Relaxed point defects in NaAg3TiSe4 (P-43m)

Each is one defect in a periodic cell, named by the atoms that it adds and removes. Nearby atoms may have rearranged, and its site needn't be the most stable one. Unless it was free, the lattice is the bulk crystal's, which may come from another functional.

One Se vacancy (Ag18Na6Se23Ti6, charge +2), relaxed in r2SCAN+rVV10:
53
Lattice="-6.1895 -6.1895 6.1895 -6.1895 6.1895 6.1895 -6.1895 0 -12.3789" pbc="T T T"
Se -7.897 -1.701 -10.636
Se -7.858 1.62 -7.893
Se -10.741 -1.752 -7.8
Ag -8.98 -2.852 -6.282
Na -6.124 0.08 -6.215
Ag -9.276 3.068 -6.237
Se -10.717 1.679 -4.559
Se -7.778 -1.651 -4.424
Ag -9.294 0.065 -3.137
Ag -3.098 0.052 -3.107
Ti -15.499 3.047 -3.067
Ag -12.409 3.021 -3.11
Ti -9.323 3.111 -3.141
Ti -9.084 -2.959 -2.923
Ag -12.483 -2.86 -2.828
Se -10.618 -1.649 -1.656
Se -4.465 -1.648 -1.655
Se -7.909 1.729 -1.693
Se -10.759 4.544 -1.748
Se -7.788 -4.459 -1.581
Se -14.064 1.614 -1.649
Na -6.205 0.029 -0.032
Ag -9.33 3.18 -0.031
Ag -9.28 -3.078 0.071
Na -12.36 0.052 0.075
Se -14.096 -1.654 1.627
Se -4.501 1.629 1.647
Se -10.726 -4.469 1.698
Se -7.845 -1.649 1.689
Se -10.656 1.707 1.675
Se -7.874 4.545 1.674
Ti -3.086 3.038 3.049
Ag -6.173 3.072 3.009
Ti -9.289 -3.053 3.104
Ag -6.195 -3.118 3.068
Ag -12.414 -3.046 3.088
Ag -3.183 -0.051 3.13
Ag -9.251 0.031 3.109
Ag -12.288 3.078 3.135
Ti -9.252 3.122 3.096
Ag -15.178 -0.093 3.369
Se -7.888 -4.456 4.524
Se -10.714 -1.634 4.489
Se -7.836 1.726 4.509
Se -4.486 4.465 4.457
Na -7.02 5.368 5.369
Ag -9.352 -3.067 6.179
Na -6.226 0.005 6.163
Ag -9.286 3.078 6.214
Na -12.265 -0.09 6.3
Se -7.836 -1.722 7.837
Se -10.698 1.659 7.876
Ag -9.273 -0.037 9.246

One Se vacancy (Ag18Na6Se23Ti6, charge +1, atomic moments summing to 0.7 μB), relaxed in r2SCAN+rVV10:
53
Lattice="-6.1895 -6.1895 6.1895 -6.1895 6.1895 6.1895 -6.1895 0 -12.3789" pbc="T T T"
Se -7.866 1.631 -7.896
Se -10.715 -1.732 -7.82
Ag -8.985 -2.853 -6.278
Na -6.126 0.073 -6.218
Ag -9.279 3.066 -6.222
Se -7.763 -1.597 -4.464
Se -10.724 1.699 -4.538
Se -14.076 4.469 -4.457
Ag -3.1 0.048 -3.114
Ag -9.297 0.08 -3.124
Ag -12.395 3.046 -3.064
Ti -9.308 3.117 -3.126
Ti -9.073 -2.901 -2.91
Ag -12.497 -2.841 -2.817
Se -4.455 -1.658 -1.659
Se -14.073 1.618 -1.655
Se -7.884 1.728 -1.69
Se -10.725 4.543 -1.713
Se -7.779 -4.46 -1.592
Se -10.657 -1.608 -1.622
Na -6.227 -0.001 -0.043
Ag -9.286 3.162 -0.016
Ag -9.291 -3.08 0.073
Na -12.369 0.05 0.067
Se -14.088 -1.655 1.637
Se -4.511 1.622 1.646
Se -10.73 -4.472 1.701
Se -7.853 -1.647 1.7
Se -10.642 1.694 1.671
Se -7.853 4.54 1.69
Ti -3.093 3.041 3.049
Ag -6.163 3.064 3.03
Ti -9.289 -3.058 3.104
Ag -6.191 -3.1 3.079
Ag -12.403 -3.031 3.097
Ag -9.257 0.026 3.129
Ag -3.147 -0.047 3.108
Ag -12.283 3.086 3.095
Ti -9.252 3.11 3.095
Ag -15.208 -0.076 3.337
Se -7.874 -4.468 4.515
Se -10.706 -1.643 4.513
Se -7.834 1.719 4.525
Se -4.484 4.473 4.468
Na -7.121 5.256 5.273
Ag -9.339 -3.103 6.176
Na -12.323 -0.036 6.233
Na -6.197 -0.01 6.178
Ag -9.305 3.058 6.226
Se -7.848 -1.73 7.828
Se -10.715 1.646 7.888
Ag -9.264 -0.043 9.241
Ti -9.307 3.043 9.308

One Se vacancy (Ag18Na6Se23Ti6, charge -1, atomic moments summing to 0.8 μB), loosely relaxed in r2SCAN+rVV10:
53
Lattice="-6.1895 -6.1895 6.1895 -6.1895 6.1895 6.1895 -6.1895 0 -12.3789" pbc="T T T"
Se -7.898 -1.71 -10.588
Ti -9.22 3.027 -9.295
Ag -9.346 -0.088 -9.064
Se -7.741 1.676 -7.944
Se -10.677 -1.894 -7.651
Na -12.367 -0.041 -6.171
Na -6.168 0.021 -6.191
Ag -9.175 3.098 -6.217
Na -12.18 -6.062 -5.942
Ag -9.783 -3.677 -5.681
Se -7.848 -1.614 -4.61
Se -13.844 -1.891 -4.467
Se -10.713 1.741 -4.521
Ag -11.895 -3.723 -3.509
Ag -6.208 -3.077 -3.114
Ti -9.194 -2.972 -3.072
Ag -15.229 -0.081 -3.123
Ag -9.263 0.048 -3.085
Ag -3.172 0.026 -3.114
Ti -9.329 3.202 -3.138
Ti -15.48 3.018 -3.009
Ag -12.418 3.035 -2.94
Se -7.942 -4.611 -1.78
Se -10.844 -1.675 -1.788
Se -10.712 4.699 -1.824
Se -16.809 -1.694 -1.731
Se -4.5 -1.701 -1.657
Se -7.891 1.834 -1.713
Se -14.159 1.677 -1.482
Ag -9.339 -3.067 -0.066
Na -6.244 0.043 -0.076
Ag -9.366 3.265 -0.059
Na -12.351 -0.015 -0.008
Se -10.753 -4.418 1.694
Se -7.836 -1.718 1.656
Se -14.222 -1.457 1.685
Se -4.468 1.59 1.701
Se -10.668 1.73 1.65
Se -7.873 4.559 1.675
Ag -16.081 0.509 2.591
Ag -12.433 -2.869 3.034
Ag -9.234 0.019 3.049
Ag -6.145 3.115 3.03
Ti -9.265 -3.085 3.095
Ag -6.145 -3.126 3.104
Ti -9.265 3.12 3.089
Se -7.872 -4.543 4.494
Se -10.637 -1.65 4.531
Se -7.828 1.71 4.488
Na -12.395 0.06 6.136
Ag -9.234 -3.113 6.22
Ag -9.256 3.077 6.227
Se -10.635 1.584 7.904

One Ag vacancy (Ag17Na6Se24Ti6, charge -1), relaxed in r2SCAN+rVV10:
53
Lattice="-6.1895 -6.1895 6.1895 -6.1895 6.1895 6.1895 -6.1895 0 -12.3789" pbc="T T T"
Se -7.877 -1.66 -10.674
Ti -9.284 -3.091 -9.271
Ag -9.256 0.043 -9.203
Se -7.754 1.794 -7.984
Se -10.686 -1.691 -7.84
Na -6.263 0.062 -6.26
Ag -9.262 3.016 -6.238
Na -12.303 -6.124 -6.114
Ag -9.318 -3.171 -6.141
Na -12.424 -0.066 -6.113
Se -7.858 -1.664 -4.526
Se -10.694 1.667 -4.5
Se -10.817 -4.395 -4.392
Se -13.943 -1.787 -4.405
Ti -9.286 -3.089 -3.095
Ag -6.198 -3.098 -3.099
Ag -3.096 0.011 -3.095
Ag -12.38 3.088 -3.086
Ti -9.284 3.099 -3.112
Ag -9.326 -0.042 -3.031
Se -10.816 -1.786 -1.787
Se -7.861 -4.52 -1.665
Se -4.507 -1.681 -1.684
Se -14.072 1.663 -1.686
Se -7.87 1.688 -1.687
Se -10.688 4.534 -1.705
Na -12.329 -0.067 -0.074
Ag -9.319 -3.017 -0.045
Na -6.194 0.002 -0.006
Ag -9.294 3.111 -0.013
Se -14.074 -1.691 1.643
Se -10.685 -4.499 1.655
Se -7.865 -1.68 1.685
Se -10.699 1.68 1.672
Se -4.515 1.665 1.664
Se -7.873 4.51 1.679
Ag -15.495 0.045 3.01
Ag -12.382 -3.094 3.065
Ti -9.283 -3.096 3.092
Ag -6.187 -3.091 3.118
Ag -9.286 0.002 3.102
Ti -9.282 3.092 3.092
Ag -6.181 3.091 3.088
Se -7.881 -4.5 4.529
Se -10.706 -1.688 4.506
Se -7.866 1.683 4.517
Se -4.524 4.523 4.52
Ag -9.248 -3.024 6.233
Na -12.377 0.002 6.185
Ag -9.274 3.112 6.199
Se -10.7 1.689 7.872
Ag -9.247 -0.043 9.215
Ti -9.28 -3.09 9.281

One Ti vacancy (Ag18Na6Se24Ti5, charge -4), loosely relaxed in r2SCAN+rVV10:
53
Lattice="-6.1895 -6.1895 6.1895 -6.1895 6.1895 6.1895 -6.1895 0 -12.3789" pbc="T T T"
Se -7.852 -1.676 -10.64
Ti -9.297 -3.071 -9.259
Ag -9.316 0.013 -9.184
Se -7.799 1.798 -8.006
Se -10.616 -1.745 -7.739
Na -5.869 0.293 -6.521
Ag -9.258 3 -6.165
Na -12.298 -0.071 -6.108
Ag -9.263 -3.071 -5.275
Se -7.49 -1.307 -4.862
Se -11.028 -4.842 -4.845
Se -13.959 -1.752 -4.438
Se -10.635 1.532 -4.448
Ag -11.489 -3.074 -3.088
Ag -7.102 -3.075 -3.091
Ag -9.29 -0.853 -3.095
Ag -15.383 0.021 -3.123
Ag -3.185 0.023 -3.066
Ti -9.284 3.022 -3.098
Ag -6.226 2.986 -3.149
Ag -12.346 2.975 -3.043
Se -4.61 -1.754 -1.756
Se -10.609 4.514 -1.766
Se -16.859 -1.695 -1.704
Se -7.932 1.532 -1.745
Se -14.19 1.789 -1.585
Se -11.085 -1.303 -1.321
Ag -9.311 -3.066 -0.891
Na -6.261 -0.071 -0.086
Ag -9.314 2.995 -0.029
Na -12.694 0.302 0.335
Se -7.952 -1.74 1.544
Se -10.575 -4.4 1.587
Se -4.524 1.655 1.622
Se -7.903 4.499 1.694
Se -14.155 -1.667 1.762
Se -10.773 1.804 1.818
Ag -9.253 0.016 2.99
Ti -9.268 -3.071 3.063
Ag -6.189 -2.906 3.089
Ag -15.474 0.718 3.093
Ti -9.273 3.093 3.138
Ag -6.19 3.072 3.085
Se -10.713 -1.674 4.447
Se -7.853 -4.457 4.492
Se -7.85 1.657 4.562
Se -13.743 1.346 4.855
Na -6.42 5.949 5.955
Ag -9.262 -2.998 6.193
Ag -9.303 3.193 6.18
Na -12.142 -0.238 6.425
Se -10.71 1.732 7.883
Ti -9.292 -3.099 9.235

One Ti vacancy (Ag18Na6Se24Ti5, charge -3, atomic moments summing to 0.8 μB), loosely relaxed in r2SCAN+rVV10:
53
Lattice="-6.1895 -6.1895 6.1895 -6.1895 6.1895 6.1895 -6.1895 0 -12.3789" pbc="T T T"
Se -7.863 -1.679 -10.612
Ti -9.295 -3.066 -9.213
Ag -9.312 0.021 -9.159
Se -7.784 1.808 -7.998
Se -10.642 -1.727 -7.712
Na -5.904 0.26 -6.537
Ag -9.259 2.99 -6.166
Na -12.375 -0.029 -6.144
Ag -9.27 -3.064 -5.383
Se -11.01 -4.833 -4.837
Se -7.512 -1.322 -4.845
Se -10.664 1.523 -4.456
Se -13.949 -1.736 -4.427
Ag -6.227 2.967 -3.156
Ag -11.46 -3.069 -3.095
Ag -7.098 -3.087 -3.091
Ag -9.269 -0.739 -3.083
Ag -15.372 0.024 -3.08
Ag -3.19 0.016 -3.108
Ti -9.292 2.998 -3.102
Ag -12.353 2.983 -3.031
Se -4.62 -1.742 -1.764
Se -7.929 1.494 -1.756
Se -10.601 4.498 -1.759
Se -16.862 -1.697 -1.689
Se -14.166 1.788 -1.535
Se -11.043 -1.32 -1.331
Ag -9.294 -3.073 -0.793
Na -6.205 -0.029 -0.055
Ag -9.314 2.962 -0.033
Na -12.665 0.256 0.346
Se -10.597 -4.414 1.543
Se -7.932 -1.735 1.518
Se -4.498 1.671 1.629
Se -7.903 4.485 1.672
Se -14.159 -1.685 1.768
Se -10.79 1.803 1.81
Ti -9.276 -3.073 3.02
Ag -9.258 0.014 2.965
Ag -6.19 -2.911 3.094
Ag -15.475 0.683 3.098
Ti -9.288 3.1 3.124
Ag -6.19 3.075 3.086
Se -10.711 -1.686 4.416
Se -7.877 -4.457 4.455
Se -7.879 1.67 4.549
Se -13.749 1.344 4.847
Na -6.451 5.958 5.952
Ag -9.24 -2.977 6.183
Ag -9.327 3.204 6.191
Na -12.108 -0.241 6.433
Se -10.692 1.734 7.924
Ti -9.28 -3.087 9.247

One interstitial Se atom (Ag18Na6Se25Ti6, charge -2), relaxed in r2SCAN+rVV10:
55
Lattice="-6.1895 -6.1895 6.1895 -6.1895 6.1895 6.1895 -6.1895 0 -12.3789" pbc="T T T"
Ag -9.223 0.024 -9.214
Se -10.56 -1.727 -7.827
Se -8.039 1.816 -7.749
Na -6.266 -0.024 -6.26
Ag -9.281 -3.433 -6.192
Ag -9.283 3.58 -6.19
Na -12.29 -0.021 -6.1
Se -8.008 -1.727 -4.557
Se -10.521 1.811 -4.629
Se -14.191 -1.501 -4.371
Se -11.119 -4.137 -4.152
Ag -12.163 3.57 -3.585
Ag -9.336 0.025 -3.162
Ti -15.305 3.204 -3.222
Ag -6.331 -3.079 -3.077
Ti -9.451 -2.984 -2.972
Ag -2.942 -0.089 -3.033
Ti -9.127 3.073 -3.027
Ag -15.577 0.085 -2.695
Ag -12.588 -2.62 -2.619
Ag -6.055 2.601 -2.598
Se -13.633 2.053 -2.045
Se -10.567 4.685 -1.819
Se -8 -4.542 -1.685
Se -4.528 -1.729 -1.73
Se -10.632 -1.44 -1.406
Se -8.048 1.497 -1.414
Na -6.191 -0.125 -0.003
Na -18.249 0.032 0.025
Se -15.472 0.045 -0.007
Na -12.693 0.036 -0.017
Ag -9.608 3.095 -0.014
Ag -9.313 -3.134 0.077
Se -1.746 -1.441 1.4
Se -4.328 1.491 1.416
Se -7.964 4.377 1.571
Se -7.853 -1.724 1.729
Se -10.889 1.619 1.694
Se -10.636 -4.63 1.78
Se -13.583 -1.974 2.039
Ag -6.325 2.6 2.594
Ag -15.378 0.082 2.682
Ag -9.442 -0.085 3.035
Ti -9.366 3.002 3.036
Ti -3.249 3.072 3.027
Ag -6.053 -3.078 3.074
Ti -9.198 -3.185 3.151
Se -4.989 4.213 4.147
Se -7.93 1.557 4.409
Se -7.682 -4.572 4.497
Se -10.604 -1.813 4.618
Ag -9.258 3.05 6.109
Ag -8.962 -3.095 6.209
Na -12.379 0.015 6.188
Se -10.574 1.65 7.871

One interstitial Se atom (Ag18Na6Se25Ti6, charge -1, atomic moments summing to 0.8 μB), relaxed in r2SCAN+rVV10:
55
Lattice="-6.1895 -6.1895 6.1895 -6.1895 6.1895 6.1895 -6.1895 0 -12.3789" pbc="T T T"
Ti -9.164 -2.978 -9.383
Ag -9.226 0.026 -9.188
Se -10.593 -1.714 -7.817
Se -7.968 1.799 -7.76
Ag -9.282 -3.44 -6.189
Na -6.213 -0.03 -6.238
Ag -9.282 3.539 -6.195
Na -12.34 -0.029 -6.128
Se -7.979 -1.712 -4.564
Se -10.597 1.801 -4.617
Se -14.196 -1.505 -4.37
Se -11.061 -4.129 -4.248
Ag -12.201 3.547 -3.497
Ag -9.341 0.027 -3.187
Ag -6.298 -3.075 -3.09
Ti -9.403 -2.978 -3
Ag -2.944 -0.083 -3.029
Ti -9.171 3.054 -3.046
Ag -12.552 -2.654 -2.691
Ag -15.587 0.08 -2.73
Ag -6.073 2.622 -2.69
Se -13.693 2.065 -1.944
Se -10.554 4.684 -1.812
Se -7.973 -4.535 -1.709
Se -4.519 -1.724 -1.717
Se -8.041 1.514 -1.462
Se -10.622 -1.468 -1.45
Na -6.189 -0.112 -0.001
Na -18.311 0.043 0.005
Se -15.486 0.032 -0.007
Na -12.652 0.042 -0.013
Ag -9.528 3.125 -0.007
Ag -9.303 -3.144 0.06
Se -1.756 -1.467 1.448
Se -4.33 1.51 1.459
Se -7.909 4.39 1.613
Se -7.866 -1.715 1.714
Se -10.851 1.645 1.674
Se -10.623 -4.639 1.755
Se -13.651 -2.015 1.92
Ag -15.364 0.072 2.721
Ag -6.304 2.612 2.683
Ag -9.445 -0.079 3.032
Ti -9.348 3.014 3.05
Ti -3.201 3.052 3.044
Ti -9.218 -3.172 3.136
Ag -6.084 -3.068 3.078
Se -4.916 4.167 4.264
Se -7.944 1.547 4.433
Se -7.716 -4.544 4.51
Se -10.655 -1.802 4.583
Ag -9.266 3.044 6.126
Ag -9.026 -3.062 6.202
Na -12.379 0.024 6.188
Se -10.599 1.658 7.892

One interstitial Ag atom (Ag19Na6Se24Ti6, charge +1), relaxed in r2SCAN+rVV10:
55
Lattice="-6.1895 -6.1895 6.1895 -6.1895 6.1895 6.1895 -6.1895 0 -12.3789" pbc="T T T"
Se -7.892 -1.686 -10.643
Ag -9.298 0.003 -9.212
Se -10.697 -1.713 -7.831
Se -7.884 1.707 -7.828
Ag -9.29 -3.157 -6.183
Na -12.376 0.008 -6.178
Na -6.158 0.008 -6.179
Ag -9.275 3.177 -6.178
Se -10.805 -4.514 -4.508
Se -14.072 -1.663 -4.483
Se -7.854 -1.718 -4.548
Se -10.669 1.713 -4.525
Ag -9.24 0.004 -3.167
Ti -15.477 -3.084 -3.079
Ti -9.266 -3.105 -3.119
Ag -6.174 -3.078 -3.078
Ag -3.106 0.031 -3.062
Ti -15.468 3.08 -3.057
Ag -12.325 3.15 -3.128
Ti -9.255 3.106 -3.093
Ag -12.419 -3.023 -3.004
Ag -15.46 0.005 -3.034
Ag -6.138 3.036 -3.02
Se -7.867 -4.521 -1.713
Se -10.64 -1.675 -1.712
Se -13.953 1.664 -1.652
Se -7.876 1.677 -1.683
Se -10.657 4.524 -1.681
Se -4.51 -1.659 -1.648
Ag -9.244 -3.097 -0.011
Ag -15.497 0.018 0.028
Na -12.124 -0.013 0.041
Na -6.185 0.025 0.003
Na -0.239 -0.005 -0.017
Ag -9.231 3.139 0.013
Se -10.681 -4.49 1.667
Se -13.953 -1.666 1.687
Se -7.85 -1.656 1.661
Se -10.66 1.735 1.694
Se -4.478 1.682 1.694
Se -7.851 4.559 1.709
Ag -15.476 0.004 3.046
Ag -6.217 3.035 3.036
Ti -9.278 -3.051 3.079
Ag -6.183 -3.078 3.077
Ag -9.245 0.032 3.088
Ti -9.263 3.137 3.125
Se -7.878 -4.45 4.508
Se -10.692 -1.631 4.498
Se -7.86 1.702 4.543
Se -4.595 4.525 4.524
Ag -9.303 -3.045 6.192
Na -12.375 0.027 6.191
Ag -9.299 3.1 6.216
Se -10.678 1.669 7.909

One interstitial Ti atom (Ag18Na6Se24Ti7, charge +4), relaxed in r2SCAN+rVV10:
55
Lattice="-6.1895 -6.1895 6.1895 -6.1895 6.1895 6.1895 -6.1895 0 -12.3789" pbc="T T T"
Se -7.936 -1.753 -10.539
Ag -9.34 0.003 -9.186
Se -7.852 1.692 -7.875
Ag -9.287 -3.068 -6.19
Na -6.129 0.017 -6.154
Ag -9.278 3.05 -6.188
Se -10.706 -4.715 -4.738
Se -7.825 -1.709 -4.559
Se -10.716 1.696 -4.508
Ti -9.195 -3.144 -3.183
Ag -9.236 -0.001 -3.194
Ti -15.424 -3.076 -3.079
Ag -12.397 -3.084 -3.123
Ag -15.426 0 -3.117
Ag -3.224 0.136 -3.091
Ag -12.349 3.127 -3.08
Ti -9.328 3.115 -3.113
Se -7.827 -4.536 -1.769
Se -10.636 -1.76 -1.839
Se -7.881 1.744 -1.773
Se -10.67 4.495 -1.656
Se -4.514 -1.612 -1.623
Se -16.843 -1.486 -1.488
Se -14.054 1.478 -1.455
Ag -9.184 -3.122 -0.077
Ti -15.471 0.025 -0.002
Na -6.189 0.094 0
Ag -9.13 3.183 0.022
Na -11.186 -0.883 0.883
Se -14.097 -1.48 1.487
Se -10.743 -4.365 1.61
Se -7.87 -1.612 1.622
Se -10.613 1.802 1.662
Se -4.499 1.75 1.771
Se -7.853 4.677 1.757
Ag -6.21 3.149 3.04
Ag -6.252 -3.061 3.083
Ag -12.36 -3.047 3.147
Ti -9.302 -2.988 3.058
Ag -15.52 0.001 3.113
Ag -9.158 0.136 3.098
Ag -12.318 3.132 3.097
Ti -9.266 3.204 3.128
Ti -3.185 -3.144 3.179
Se -10.717 -1.517 4.431
Se -7.954 -4.386 4.526
Se -4.559 -1.712 4.554
Se -7.827 1.829 4.579
Na -7.362 5.314 5.316
Ag -9.432 -3.003 6.168
Na -12.38 0.035 6.185
Na -6.256 0.019 6.15
Ag -9.384 3.076 6.266
Se -7.89 -1.696 7.848
Se -10.738 1.652 7.955

One interstitial Ti atom (Ag18Na6Se24Ti7, charge +3, atomic moments summing to 0.9 μB), relaxed in r2SCAN+rVV10:
55
Lattice="-6.1895 -6.1895 6.1895 -6.1895 6.1895 6.1895 -6.1895 0 -12.3789" pbc="T T T"
Se -7.921 -1.736 -10.556
Ag -9.335 0.004 -9.194
Se -7.839 1.684 -7.876
Ag -9.284 -3.046 -6.19
Na -6.131 0.021 -6.164
Ag -9.281 3.026 -6.189
Se -10.689 -4.645 -4.671
Se -7.815 -1.693 -4.552
Se -10.727 1.688 -4.503
Ti -9.196 -3.128 -3.169
Ag -9.24 0.001 -3.184
Ti -15.412 -3.083 -3.088
Ag -12.376 -3.115 -3.143
Ag -6.133 -3.058 -3.092
Ag -15.424 0.001 -3.142
Ag -3.209 0.128 -3.09
Ag -12.378 3.09 -3.057
Ti -9.34 3.109 -3.104
Se -10.652 -1.742 -1.824
Se -7.883 1.737 -1.753
Se -7.823 -4.525 -1.746
Se -10.696 4.493 -1.654
Se -4.511 -1.613 -1.63
Se -16.83 -1.546 -1.551
Se -14.067 1.548 -1.524
Ag -9.2 -3.099 -0.074
Ti -15.47 0.026 -0.003
Na -6.19 0.097 -0.002
Ag -9.152 3.187 0.017
Na -11.273 -0.876 0.877
Se -10.736 -4.374 1.617
Se -7.871 -1.61 1.629
Se -14.113 -1.543 1.551
Se -10.621 1.796 1.666
Se -7.854 4.664 1.747
Se -4.498 1.741 1.752
Ag -6.202 3.145 3.042
Ag -12.368 -3.051 3.145
Ag -6.246 -3.06 3.083
Ti -9.302 -2.992 3.061
Ag -15.522 0.004 3.141
Ag -9.172 0.128 3.096
Ti -9.264 3.198 3.125
Ti -3.183 -3.129 3.165
Se -10.717 -1.53 4.44
Se -7.946 -4.392 4.523
Se -4.566 -1.697 4.549
Se -7.831 1.818 4.572
Na -7.287 5.318 5.319
Ag -9.416 -3.002 6.172
Na -12.38 0.035 6.184
Na -6.24 0.025 6.165
Ag -9.369 3.092 6.263
Se -7.867 -1.697 7.842
Se -10.744 1.66 7.933

Se in place of one Na atom (Ag18Na5Se25Ti6, charge +1), relaxed in r2SCAN+rVV10:
54
Lattice="-6.1895 -6.1895 6.1895 -6.1895 6.1895 6.1895 -6.1895 0 -12.3789" pbc="T T T"
Se -7.893 1.754 -7.833
Ag -9.252 -2.823 -6.284
Na -6.198 0.016 -6.251
Na -12.342 -0.007 -6.199
Ag -9.251 3.196 -6.125
Se -10.394 -4.612 -4.767
Se -14.096 -1.575 -4.454
Se -7.857 -1.599 -4.46
Se -10.67 1.7 -4.513
Ag -12.351 -3.462 -3.491
Ti -9.233 -3.138 -3.167
Ag -3.074 -0.022 -3.088
Ti -9.232 3.045 -3.057
Ti -15.509 -2.996 -3.033
Ag -9.463 -0.068 -3.032
Ag -15.562 0.059 -2.993
Ag -12.319 3.067 -3.016
Ag -6.142 2.969 -2.911
Se -10.918 -1.924 -1.889
Se -7.875 -4.496 -1.662
Se -4.537 -1.693 -1.728
Se -16.912 -1.63 -1.586
Se -7.915 1.542 -1.642
Se -14.075 1.739 -1.639
Se -10.637 4.488 -1.648
Ag -9.43 -3.087 -0.068
Na -12.383 -0.084 -0.059
Ag -9.295 3.003 0.022
Na -6.106 0.012 0.061
Se -1.037 1.013 0.97
Se -7.99 -1.618 1.582
Se -10.71 -4.545 1.69
Se -10.719 1.589 1.702
Se -4.566 1.798 1.73
Se -7.892 4.464 1.668
Se -13.933 -1.739 1.798
Ag -2.777 0.005 2.728
Ti -9.24 -3.133 3.022
Ag -6.132 -2.819 2.959
Ag -15.43 -0.031 3.105
Ti -9.302 3.05 3.075
Ag -12.384 3.056 3.052
Ag -9.356 -0.067 3.222
Ag -6.226 3.178 3.213
Se -7.611 -4.561 4.221
Se -4.327 -1.434 4.27
Se -7.894 1.658 4.518
Se -10.53 -1.906 4.684
Ag -9.373 3.066 6.141
Ag -8.949 -3.395 6.154
Na -12.349 -0.07 6.155
Se -7.687 4.273 7.685
Se -10.742 1.706 7.878
Ti -9.227 3.085 9.211

Se in place of one Na atom (Ag18Na5Se25Ti6, charge -1), relaxed in r2SCAN+rVV10:
54
Lattice="-6.1895 -6.1895 6.1895 -6.1895 6.1895 6.1895 -6.1895 0 -12.3789" pbc="T T T"
Se -7.868 -1.45 -10.403
Ti -9.306 -3.038 -9.231
Se -7.882 1.663 -7.876
Ag -9.294 -3.121 -6.164
Na -6.207 -0.012 -6.196
Ag -9.205 3.137 -6.189
Se -10.693 -4.53 -4.505
Se -7.887 -1.658 -4.511
Se -10.708 1.772 -4.504
Ag -12.368 -3.144 -3.102
Ti -9.298 -3.099 -3.101
Ti -15.422 -3.038 -3.115
Ag -6.206 -3.041 -3.058
Ag -9.343 0.021 -3.131
Ag -3.083 -0.037 -3.087
Ag -6.186 3.02 -3.094
Ti -9.264 3.114 -3.076
Ag -12.378 3.139 -2.987
Se -7.863 -4.5 -1.666
Se -10.728 -1.675 -1.689
Se -16.601 -1.45 -1.685
Se -7.876 1.638 -1.677
Se -14.074 1.669 -1.675
Se -4.466 -1.725 -1.634
Se -10.641 4.535 -1.636
Ag -9.323 -3.101 -0.012
Na -12.388 -0.01 -0.012
Na -6.141 -0.008 0.015
Ag -9.2 3.109 0.013
Se -7.889 -1.691 1.643
Se -10.786 1.76 1.601
Se -10.709 -4.563 1.656
Se -14.012 -1.673 1.719
Se -7.805 4.456 1.742
Se -4.637 1.83 1.768
Ag -9.466 -0.049 2.932
Ti -9.3 -3.118 3.076
Ag -6.212 -3.131 3.051
Ag -15.459 0.015 3.089
Ti -9.296 3.049 3.087
Ag -3.376 0.09 3.237
Ag -6.138 3.188 3.439
Se -7.994 1.49 4.403
Se -7.89 -4.508 4.481
Se -10.741 -1.707 4.5
Se -4.616 -1.732 4.588
Se -6.553 4.517 5.837
Ag -9.313 -3.134 6.167
Na -12.374 0.002 6.226
Na -6.194 0.162 6.187
Ag -8.962 3.219 6.236
Se -10.61 1.83 7.74
Se -7.791 -1.732 7.77
Ag -9.135 0.094 9.012

Se in place of one Na atom (Ag18Na5Se25Ti6, charge -3), relaxed in r2SCAN+rVV10:
54
Lattice="-6.1895 -6.1895 6.1895 -6.1895 6.1895 6.1895 -6.1895 0 -12.3789" pbc="T T T"
Se -7.844 -1.636 -10.366
Ti -9.273 -3.102 -9.16
Ag -9.391 0.016 -9.098
Se -10.787 -1.732 -7.768
Se -7.745 1.599 -7.836
Ag -9.359 -3.186 -6.154
Na -12.363 0.08 -6.167
Na -6.127 -0.129 -6.103
Ag -9.081 3.043 -6.149
Se -13.958 -1.736 -4.592
Se -7.974 -1.677 -4.554
Se -10.723 -4.598 -4.494
Se -10.728 1.773 -4.542
Ag -15.29 0.028 -3.225
Ag -9.404 0 -3.172
Ag -12.355 -3.157 -3.129
Ti -15.337 -3.104 -3.067
Ti -9.337 -3.117 -3.109
Ag -6.303 -3.021 -3.087
Ag -3.015 0.081 -3.113
Ag -6.198 2.973 -3.067
Ti -9.259 3.092 -3.084
Ag -12.357 3.048 -2.913
Se -7.906 -4.492 -1.67
Se -10.772 -1.671 -1.701
Se -4.687 -1.603 -1.67
Se -7.907 1.57 -1.72
Se -10.637 4.502 -1.651
Se -16.514 -1.623 -1.633
Se -14.047 1.61 -1.567
Ag -9.351 -3.075 -0.031
Ag -9.225 3.023 -0.027
Na -6.13 0.062 0.067
Na -12.194 0.109 0.169
Se -7.775 4.542 1.472
Se -10.72 -4.53 1.633
Se -7.932 -1.622 1.591
Se -13.983 -1.68 1.736
Se -10.711 1.852 1.73
Se -4.498 1.704 1.771
Ag -6.194 -2.998 2.968
Ag -9.481 -0.036 2.967
Ti -9.325 -3.038 3.052
Ag -15.447 -0.014 3.106
Ag -6.012 3.202 3.285
Ti -8.882 3.425 3.457
Se -7.878 -4.282 4.473
Se -10.798 -1.683 4.491
Se -7.903 1.37 4.483
Se -7.502 4.772 4.876
Ag -9.381 -3.055 6.202
Na -12.318 0.095 6.19
Ag -9.142 3.165 6.325
Se -10.644 1.707 7.881
